Relaxed structures: Pm-3m ScPd3(110) on C2/m MgV2O6(001)

3 cells of ScPd3(110) on 4 of MgV2O6(001), with [1-11] along [010]; the film is strained by +1.0% and −4.9% in the plane and +2.4% along its normal. The learned potential PET-MAD placed the film on the substrate, for up to three pairs of terminations. DFT then relaxed up to 6 Å on each side of the interface, with the rest of the substrate held and the rest of the film rigid, and the same atoms of each slab alone.

The strained slab of Pm-3m ScPd3(110) alone (45 Pd and 15 Sc atoms), relaxed in r2SCAN+rVV10:
60
Lattice="-6.9376 0 0 0 -9.2424 0 0 0 25.92" pbc="T T F"
Pd -2.009 -8.94 6.605
Pd -6.634 -5.859 6.605
Pd -4.321 -2.778 6.605
Sc -4.321 -7.4 6.735
Sc -2.008 -4.319 6.735
Sc -6.633 -1.238 6.735
Pd -6.632 -8.169 7.912
Pd -2.01 -6.63 7.913
Pd -4.32 -5.088 7.912
Pd -6.635 -3.549 7.913
Pd -2.007 -2.007 7.912
Pd -4.322 -0.469 7.913
Sc -2.008 -8.94 9.427
Pd -4.321 -7.4 9.395
Sc -6.633 -5.86 9.427
Pd -2.008 -4.319 9.395
Sc -4.321 -2.779 9.427
Pd -6.633 -1.238 9.395
Pd -6.631 -8.172 10.829
Pd -2.01 -6.628 10.83
Pd -4.319 -5.091 10.829
Pd -6.635 -3.547 10.83
Pd -2.006 -2.01 10.829
Pd -4.322 -0.466 10.83
Pd -2.008 -8.94 12.258
Sc -4.32 -7.4 12.258
Pd -6.633 -5.86 12.258
Sc -2.008 -4.319 12.258
Pd -4.32 -2.779 12.258
Sc -6.633 -1.238 12.258
Pd -6.633 -8.17 13.695
Pd -2.008 -6.63 13.695
Pd -4.32 -5.09 13.695
Pd -6.633 -3.549 13.695
Pd -2.008 -2.009 13.695
Pd -4.32 -0.468 13.695
Sc -2.007 -8.941 15.12
Pd -4.322 -7.399 15.099
Sc -6.632 -5.86 15.12
Pd -2.009 -4.318 15.099
Sc -4.32 -2.78 15.12
Pd -6.634 -1.237 15.099
Pd -6.632 -8.166 16.51
Pd -2.011 -6.63 16.513
Pd -4.319 -5.086 16.51
Pd -6.636 -3.549 16.513
Pd -2.007 -2.005 16.51
Pd -4.324 -0.468 16.513
Pd -2.009 -8.939 17.929
Pd -6.634 -5.858 17.929
Pd -4.321 -2.777 17.929
Sc -4.321 -7.401 17.973
Sc -2.008 -4.32 17.973
Sc -6.633 -1.239 17.973
Pd -6.635 -8.195 19.305
Pd -2.011 -6.605 19.308
Pd -4.322 -5.114 19.305
Pd -6.636 -3.524 19.308
Pd -2.009 -2.033 19.305
Pd -4.323 -0.443 19.308

The interface (12 Mg, 72 O, 45 Pd, 15 Sc and 24 V atoms), relaxed in r2SCAN+rVV10:
168
Lattice="-6.9376 0 0 0 -9.2424 0 0 0 46.08" pbc="T T F"
O -5.202 -8.192 6.583
O -1.734 -8.192 6.583
O -6.937 -3.571 6.583
O -3.468 -3.571 6.583
V -6.934 -7.957 7.23
V -3.466 -7.957 7.23
V -5.2 -3.336 7.23
V -1.731 -3.336 7.23
O -6.933 -6.405 7.708
O -3.464 -6.405 7.708
O -5.199 -1.784 7.708
O -1.73 -1.784 7.708
O -6.934 -8.873 8.63
O -3.466 -8.873 8.63
O -5.2 -4.252 8.63
O -1.731 -4.252 8.63
Mg -3.472 -5.304 9.393
Mg -0.003 -5.304 9.393
Mg -5.207 -0.683 9.393
Mg -1.738 -0.683 9.393
O -5.202 -6.439 10.097
O -1.733 -6.439 10.097
O -6.936 -1.818 10.097
O -3.468 -1.818 10.097
O -5.202 -8.888 11.135
O -1.733 -8.888 11.135
O -6.936 -4.267 11.135
O -3.467 -4.267 11.135
V -5.202 -7.269 11.541
V -1.733 -7.269 11.541
V -6.936 -2.647 11.541
V -3.467 -2.647 11.541
O -3.469 -7.018 12.086
O 0 -7.018 12.086
O -5.203 -2.397 12.086
O -1.734 -2.397 12.086
O -5.203 -5.579 12.835
O -1.734 -5.579 12.835
O -3.469 -0.958 12.835
O 0 -0.958 12.835
V -3.469 -5.316 13.369
V 0 -5.316 13.369
V -5.203 -0.694 13.369
V -1.734 -0.694 13.369
O -5.203 -8.306 13.765
O -1.734 -8.306 13.765
O -3.469 -3.685 13.765
O 0 -3.685 13.765
O -3.469 -6.146 14.826
O 0 -6.146 14.826
O -5.203 -1.525 14.826
O -1.734 -1.525 14.826
Mg -5.203 -7.28 15.5
Mg -1.734 -7.28 15.5
Mg -3.469 -2.659 15.5
Mg 0 -2.659 15.5
O -3.469 -8.414 16.173
O 0 -8.414 16.173
O -5.203 -3.792 16.173
O -1.734 -3.792 16.173
O -5.203 -6.253 17.235
O -1.734 -6.253 17.235
O -3.469 -1.632 17.235
O 0 -1.632 17.235
V -5.203 -4.623 17.63
V -1.734 -4.623 17.63
V -3.469 -0.001 17.63
V 0 -0.001 17.63
O -5.203 -8.981 18.164
O -1.734 -8.981 18.164
O -3.469 -4.359 18.164
O 0 -4.359 18.164
O -3.469 -7.541 18.913
O 0 -7.541 18.913
O -5.203 -2.92 18.913
O -1.734 -2.92 18.913
V -5.203 -7.265 19.439
V -1.734 -7.286 19.448
V -3.468 -2.647 19.439
V -0.002 -2.663 19.457
O -1.73 -5.663 19.848
O -5.202 -5.643 19.816
O -6.933 -1.039 19.846
O -3.472 -1.024 19.849
O -5.206 -8.101 20.887
O -1.729 -8.101 20.908
O -3.475 -3.457 20.891
O -0.002 -3.477 20.917
Mg -6.925 -9.225 21.57
Mg -3.481 -9.241 21.577
Mg -1.756 -4.695 21.601
Mg -5.182 -4.566 21.563
O -6.729 -5.754 22.24
O -3.592 -5.706 22.205
O -1.655 -1.085 22.31
O -5.29 -1.062 22.383
O -3.556 -8.229 23.298
O -1.891 -3.596 23.253
O -6.845 -8.279 23.379
O -5.085 -3.551 23.407
V -3.526 -6.626 23.614
V -6.86 -6.638 23.66
V -1.785 -2.022 23.687
O -1.689 -6.315 23.843
V -5.189 -1.943 23.808
O -3.412 -1.594 24.313
O -5.189 -6.308 24.505
O -0.094 -2.018 24.543
Pd -0.005 -0.006 25.478
Pd -4.287 -3.605 25.595
Pd -2.147 -6.32 25.793
Sc -4.801 -5.904 26.513
Sc -6.883 -2.584 26.635
Pd -4.602 -1.048 26.747
Sc -2.353 -8.788 26.84
Pd 0 -7.188 27.031
Pd -2.154 -4.033 27.047
Pd -4.581 -8.01 28.25
Pd -4.581 -3.375 28.237
Pd -6.906 -0.32 28.213
Pd -6.851 -4.863 28.273
Pd -2.298 -1.753 28.257
Pd -2.348 -6.413 28.357
Pd -2.293 -8.752 29.7
Sc -6.931 -7.215 29.748
Pd -4.636 -5.681 29.687
Pd -6.928 -2.587 29.68
Sc -4.626 -1.069 29.673
Sc -2.299 -4.114 29.765
Pd -4.612 -7.987 31.132
Pd -6.932 -4.894 31.143
Pd -4.628 -3.362 31.118
Pd -2.308 -1.808 31.14
Pd -6.924 -0.291 31.12
Pd -2.315 -6.447 31.155
Sc -2.305 -8.754 32.559
Pd -6.93 -7.214 32.559
Sc -4.618 -5.673 32.559
Pd -2.305 -4.133 32.559
Sc -6.93 -2.593 32.559
Pd -4.618 -1.052 32.559
Pd -4.618 -7.984 33.995
Pd -2.305 -6.444 33.995
Pd -6.93 -4.903 33.995
Pd -4.618 -3.363 33.995
Pd -2.305 -1.822 33.995
Pd -6.93 -0.282 33.995
Pd -2.319 -8.761 35.416
Sc -6.934 -7.216 35.415
Pd -4.631 -5.68 35.416
Sc -2.309 -4.135 35.415
Pd -0.006 -2.6 35.416
Sc -4.622 -1.054 35.415
Pd -4.606 -7.976 36.847
Pd -2.302 -6.445 36.823
Pd -6.919 -4.896 36.847
Pd -4.614 -3.364 36.823
Pd -2.294 -1.815 36.847
Pd -6.927 -0.283 36.823
Pd -6.894 -7.183 38.207
Pd -2.269 -4.102 38.207
Pd -4.581 -1.021 38.207
Sc -2.299 -8.799 38.261
Sc -4.612 -5.718 38.261
Sc -6.924 -2.638 38.261
Pd -2.272 -6.473 39.529
Pd -4.584 -3.392 39.529
Pd -6.897 -0.311 39.529

The strained slab of Pm-3m ScPd3(110) alone (45 Pd and 15 Sc atoms), relaxed in r2SCAN+rVV10:
60
Lattice="-6.9376 0 0 0 -9.2424 0 0 0 28" pbc="T T F"
Pd -2.359 -6.491 7.033
Pd -4.671 -3.41 7.033
Pd -0.046 -0.329 7.033
Sc -2.338 -8.792 8.321
Pd -6.921 -7.159 8.303
Sc -4.65 -5.711 8.321
Pd -2.296 -4.078 8.303
Sc -0.025 -2.63 8.321
Pd -4.609 -0.997 8.303
Pd -4.612 -7.957 9.699
Pd -2.296 -6.407 9.709
Pd -6.925 -4.876 9.699
Pd -4.609 -3.326 9.709
Pd -2.3 -1.795 9.699
Pd -6.921 -0.245 9.709
Pd -2.319 -8.734 11.134
Pd -4.632 -5.653 11.134
Pd -0.007 -2.572 11.134
Sc -0.005 -7.193 11.156
Sc -2.317 -4.112 11.156
Sc -4.63 -1.031 11.156
Pd -4.627 -7.96 12.575
Pd -2.32 -6.426 12.563
Pd -0.002 -4.879 12.575
Pd -4.632 -3.345 12.563
Pd -2.314 -1.798 12.575
Pd -0.007 -0.264 12.563
Sc -2.316 -8.735 13.992
Pd -0.004 -7.194 13.992
Sc -4.629 -5.654 13.992
Pd -2.316 -4.114 13.992
Sc -0.004 -2.573 13.992
Pd -4.629 -1.033 13.992
Pd -4.629 -7.965 15.428
Pd -2.316 -6.424 15.428
Pd -0.004 -4.884 15.428
Pd -4.629 -3.343 15.428
Pd -2.316 -1.803 15.428
Pd -0.004 -0.263 15.428
Pd -2.33 -8.742 16.849
Sc -0.008 -7.196 16.848
Pd -4.642 -5.661 16.849
Sc -2.32 -4.115 16.848
Pd -0.017 -2.58 16.849
Sc -4.633 -1.034 16.848
Pd -4.617 -7.957 18.28
Pd -2.312 -6.426 18.256
Pd -6.93 -4.876 18.28
Pd -4.625 -3.345 18.256
Pd -2.305 -1.795 18.28
Pd 0 -0.264 18.256
Pd -6.905 -7.163 19.64
Pd -2.28 -4.083 19.64
Pd -4.592 -1.002 19.64
Sc -2.31 -8.78 19.694
Sc -4.622 -5.699 19.694
Sc -6.935 -2.618 19.694
Pd -2.283 -6.453 20.962
Pd -4.595 -3.373 20.962
Pd -6.908 -0.292 20.962

The interface (12 Mg, 72 O, 45 Pd, 15 Sc and 24 V atoms), relaxed in r2SCAN+rVV10:
168
Lattice="-6.9376 0 0 0 -9.2424 0 0 0 46.08" pbc="T T F"
O -5.202 -8.192 6.916
O -1.734 -8.192 6.916
O -6.937 -3.571 6.916
O -3.468 -3.571 6.916
V -6.934 -7.957 7.564
V -3.466 -7.957 7.564
V -5.2 -3.336 7.564
V -1.731 -3.336 7.564
O -6.933 -6.405 8.041
O -3.464 -6.405 8.041
O -5.199 -1.784 8.041
O -1.73 -1.784 8.041
O -6.934 -8.873 8.963
O -3.466 -8.873 8.963
O -5.2 -4.252 8.963
O -1.731 -4.252 8.963
Mg -3.472 -5.304 9.726
Mg -0.003 -5.304 9.726
Mg -5.207 -0.683 9.726
Mg -1.738 -0.683 9.726
O -5.202 -6.439 10.43
O -1.733 -6.439 10.43
O -6.936 -1.818 10.43
O -3.468 -1.818 10.43
O -5.202 -8.888 11.468
O -1.733 -8.888 11.468
O -6.936 -4.267 11.468
O -3.467 -4.267 11.468
V -5.202 -7.269 11.874
V -1.733 -7.269 11.874
V -6.936 -2.647 11.874
V -3.467 -2.647 11.874
O -3.469 -7.018 12.419
O 0 -7.018 12.419
O -5.203 -2.397 12.419
O -1.734 -2.397 12.419
O -5.203 -5.579 13.168
O -1.734 -5.579 13.168
O -3.469 -0.958 13.168
O 0 -0.958 13.168
V -3.469 -5.316 13.702
V 0 -5.316 13.702
V -5.203 -0.694 13.702
V -1.734 -0.694 13.702
O -5.203 -8.306 14.098
O -1.734 -8.306 14.098
O -3.469 -3.685 14.098
O 0 -3.685 14.098
O -3.469 -6.146 15.159
O 0 -6.146 15.159
O -5.203 -1.525 15.159
O -1.734 -1.525 15.159
Mg -5.203 -7.28 15.833
Mg -1.734 -7.28 15.833
Mg -3.469 -2.659 15.833
Mg 0 -2.659 15.833
O -3.469 -8.414 16.506
O 0 -8.414 16.506
O -5.203 -3.792 16.506
O -1.734 -3.792 16.506
O -5.203 -6.253 17.567
O -1.734 -6.253 17.567
O -3.469 -1.632 17.567
O 0 -1.632 17.567
V -5.203 -4.623 17.963
V -1.734 -4.623 17.963
V -3.469 -0.001 17.963
V 0 -0.001 17.963
O -5.203 -8.981 18.497
O -1.734 -8.981 18.497
O -3.469 -4.359 18.497
O 0 -4.359 18.497
O -3.469 -7.541 19.246
O 0 -7.541 19.246
O -5.203 -2.92 19.246
O -1.734 -2.92 19.246
V -5.204 -7.276 19.778
V -1.734 -7.278 19.783
V -3.468 -2.666 19.782
V -0.001 -2.666 19.781
O -5.206 -5.654 20.182
O -1.73 -5.66 20.202
O -3.464 -1.041 20.166
O -0.006 -1.041 20.165
O -5.203 -8.104 21.224
O -1.734 -8.109 21.23
O -3.467 -3.488 21.236
O -0.006 -3.477 21.243
Mg -5.2 -4.624 21.925
Mg -3.475 -0.002 21.888
Mg -0.015 -0.029 21.892
Mg -1.72 -4.631 21.951
O -3.5 -5.729 22.648
O -5.189 -1.126 22.557
O -1.772 -1.085 22.636
O -6.886 -5.672 22.701
O -6.864 -8.228 23.598
O -3.495 -8.231 23.63
O -5.174 -3.584 23.68
O -1.836 -3.576 23.686
V -3.462 -6.647 24.048
V -5.217 -1.978 24.001
V -6.875 -6.668 24.063
V -1.807 -1.983 24.056
O -0.004 -1.686 24.549
O -1.719 -6.402 24.596
O -3.53 -1.645 24.709
O -5.156 -6.407 24.784
Pd -5.444 -7.915 26.438
Pd -3.138 -4.891 26.443
Pd -3.168 -0.331 26.4
Pd -0.932 -6.453 26.543
Pd -5.451 -3.42 26.478
Pd -0.712 -1.786 26.518
Sc -0.832 -8.751 27.848
Sc -5.446 -5.689 27.832
Sc -3.146 -2.572 27.822
Pd -3.169 -7.259 27.862
Pd -0.843 -4.117 27.893
Pd -5.42 -1.008 27.851
Pd -3.146 -4.906 29.243
Pd -5.456 -3.352 29.245
Pd -5.465 -7.987 29.271
Pd -0.826 -6.448 29.266
Pd -0.827 -1.804 29.257
Pd -3.129 -0.282 29.262
Pd -0.831 -8.752 30.699
Sc -3.148 -7.211 30.678
Pd -5.453 -5.667 30.683
Sc -0.832 -4.127 30.682
Pd -3.146 -2.591 30.68
Sc -5.449 -1.05 30.678
Pd -5.456 -7.98 32.109
Pd -0.831 -6.44 32.109
Pd -3.144 -4.9 32.109
Pd -5.456 -3.359 32.109
Pd -0.831 -1.819 32.109
Pd -3.144 -0.278 32.109
Sc -0.831 -8.75 33.546
Pd -3.144 -7.21 33.546
Sc -5.456 -5.67 33.546
Pd -0.831 -4.129 33.546
Sc -3.144 -2.589 33.546
Pd -5.456 -1.048 33.546
Pd -5.453 -7.979 34.962
Pd -0.835 -6.44 34.967
Pd -3.141 -4.898 34.962
Pd -5.46 -3.359 34.967
Pd -0.828 -1.817 34.962
Pd -3.147 -0.278 34.967
Pd -0.833 -8.749 36.401
Sc -3.146 -7.211 36.383
Pd -5.458 -5.668 36.401
Sc -0.834 -4.13 36.383
Pd -3.146 -2.587 36.401
Sc -5.459 -1.049 36.383
Pd -5.461 -7.976 37.863
Pd -0.829 -6.441 37.865
Pd -3.149 -4.895 37.863
Pd -5.454 -3.361 37.865
Pd -0.836 -1.814 37.863
Pd -3.142 -0.28 37.865
Sc -0.832 -8.752 39.078
Sc -5.457 -5.671 39.078
Sc -3.145 -2.59 39.078
Pd -3.145 -7.208 39.193
Pd -0.832 -4.127 39.193
Pd -5.457 -1.046 39.193

The strained slab of Pm-3m ScPd3(110) alone (45 Pd and 15 Sc atoms), relaxed in r2SCAN+rVV10:
60
Lattice="-6.9376 0 0 0 -9.2424 0 0 0 25.92" pbc="T T F"
Pd -5.459 -7.946 6.603
Pd -0.834 -6.477 6.604
Pd -3.146 -4.865 6.603
Pd -5.459 -3.396 6.604
Pd -0.834 -1.784 6.603
Pd -3.147 -0.315 6.604
Sc -0.834 -8.752 7.936
Sc -5.459 -5.672 7.936
Sc -3.147 -2.591 7.936
Pd -3.147 -7.212 7.959
Pd -0.834 -4.131 7.959
Pd -5.459 -1.05 7.959
Pd -5.456 -7.984 9.382
Pd -0.837 -6.439 9.383
Pd -3.144 -4.903 9.382
Pd -5.462 -3.358 9.383
Pd -0.831 -1.822 9.382
Pd -3.149 -0.278 9.383
Pd -0.833 -8.752 10.812
Sc -3.146 -7.212 10.789
Pd -5.458 -5.671 10.812
Sc -0.833 -4.131 10.789
Pd -3.146 -2.591 10.812
Sc -5.458 -1.051 10.789
Pd -5.458 -7.982 12.225
Pd -0.833 -6.442 12.225
Pd -3.145 -4.901 12.225
Pd -5.458 -3.361 12.225
Pd -0.833 -1.821 12.225
Pd -3.145 -0.28 12.225
Sc -0.833 -8.752 13.661
Pd -3.145 -7.212 13.661
Sc -5.458 -5.672 13.661
Pd -0.833 -4.131 13.661
Sc -3.145 -2.591 13.661
Pd -5.458 -1.05 13.661
Pd -5.455 -7.981 15.078
Pd -0.836 -6.442 15.082
Pd -3.142 -4.9 15.078
Pd -5.461 -3.361 15.082
Pd -0.83 -1.819 15.078
Pd -3.149 -0.28 15.082
Pd -0.835 -8.751 16.517
Sc -3.148 -7.213 16.498
Pd -5.46 -5.67 16.517
Sc -0.835 -4.132 16.498
Pd -3.147 -2.589 16.517
Sc -5.46 -1.051 16.498
Pd -5.463 -7.978 17.979
Pd -0.831 -6.443 17.981
Pd -3.151 -4.897 17.979
Pd -5.456 -3.362 17.981
Pd -0.838 -1.816 17.979
Pd -3.143 -0.282 17.981
Sc -0.834 -8.754 19.194
Sc -5.459 -5.673 19.194
Sc -3.146 -2.592 19.194
Pd -3.147 -7.21 19.308
Pd -0.834 -4.129 19.308
Pd -5.459 -1.048 19.308
